Relaxed crystal structures

Rb2KNaS4 (P-6m2), relaxed in r2SCAN+rVV10:
{"group": "P-6m2", "cell": {"a": 4.902, "c": 11.71}, "sites": [["Na", "1c", "1/3", "2/3", 0], ["K", "1f", "2/3", "1/3", 0.5], ["Rb", "2g", 0, 0, 0.2496], ["S", "2i", "2/3", "1/3", 0.0913], ["S", "2h", "1/3", "2/3", 0.4086]]}

CsRb2KS4 (Pmm2), relaxed in r2SCAN+rVV10:
{"group": "Pmm2", "cell": {"a": 4.921, "b": 6.928, "c": 8.614}, "sites": [["K", "1a", 0, 0, 0.25], ["Cs", "1a", 0, 0, 0.7073], ["Rb", "1d", 0.5, 0.5, 0.2044], ["Rb", "1d", 0.5, 0.5, 0.7488], ["S", "2g", 0, 0.347, -0.0173], ["S", "2h", 0.5, 0.1529, 0.4597]]}

CsRb2KS4 (C2), relaxed in r2SCAN+rVV10:
{"group": "C2", "cell": {"a": 8.54, "b": 8.829, "c": 7.561, "beta": 89.19}, "sites": [["K", "2a", 0, 0.153, 0], ["Rb", "2a", 0, 0.6506, 0], ["Cs", "2b", 0, 0.3598, 0.5], ["Rb", "2b", 0, 0.8453, 0.5], ["S", "4c", 0.7648, 0.0971, 0.6831], ["S", "4c", 0.7571, 0.9061, 0.8526]]}

Rb2KNaS4 (C2), relaxed in r2SCAN+rVV10:
{"group": "C2", "cell": {"a": 8.549, "b": 9.024, "c": 6.288, "beta": 99.8}, "sites": [["K", "2a", 0, 0.145, 0], ["Rb", "2a", 0, 0.6236, 0], ["Na", "2b", 0, 0.3498, 0.5], ["Rb", "2b", 0, 0.8528, 0.5], ["S", "4c", 0.7365, 0.073, 0.614], ["S", "4c", 0.745, 0.8945, 0.84]]}

CsRb2KS4 (P31m), relaxed in r2SCAN+rVV10:
{"group": "P31m", "cell": {"a": 8.731, "c": 12.424}, "sites": [["K", "3c", 0.3081, 0, 0], ["Rb", "3c", 0.6387, 0, 0.241], ["Rb", "3c", 0.2962, 0, 0.4878], ["Cs", "3c", 0.6268, 0, 0.746], ["S", "2b", "1/3", "2/3", 0.091], ["S", "2b", "1/3", "2/3", 0.92], ["S", "2b", "1/3", "2/3", 0.3967], ["S", "2b", "1/3", "2/3", 0.5679], ["S", "1a", 0, 0, 0.1462], ["S", "1a", 0, 0, 0.3172], ["S", "1a", 0, 0, 0.6683], ["S", "1a", 0, 0, 0.8395]]}

CsRb2KS4 (P3m1), relaxed in r2SCAN+rVV10:
{"group": "P3m1", "cell": {"a": 5.246, "c": 11.383}, "sites": [["K", "1b", "1/3", "2/3", 0], ["Rb", "1a", 0, 0, 0.2365], ["Rb", "1c", "2/3", "1/3", 0.4722], ["Cs", "1a", 0, 0, 0.7356], ["S", "1c", "2/3", "1/3", 0.0928], ["S", "1c", "2/3", "1/3", 0.9051], ["S", "1b", "1/3", "2/3", 0.3793], ["S", "1b", "1/3", "2/3", 0.567]]}
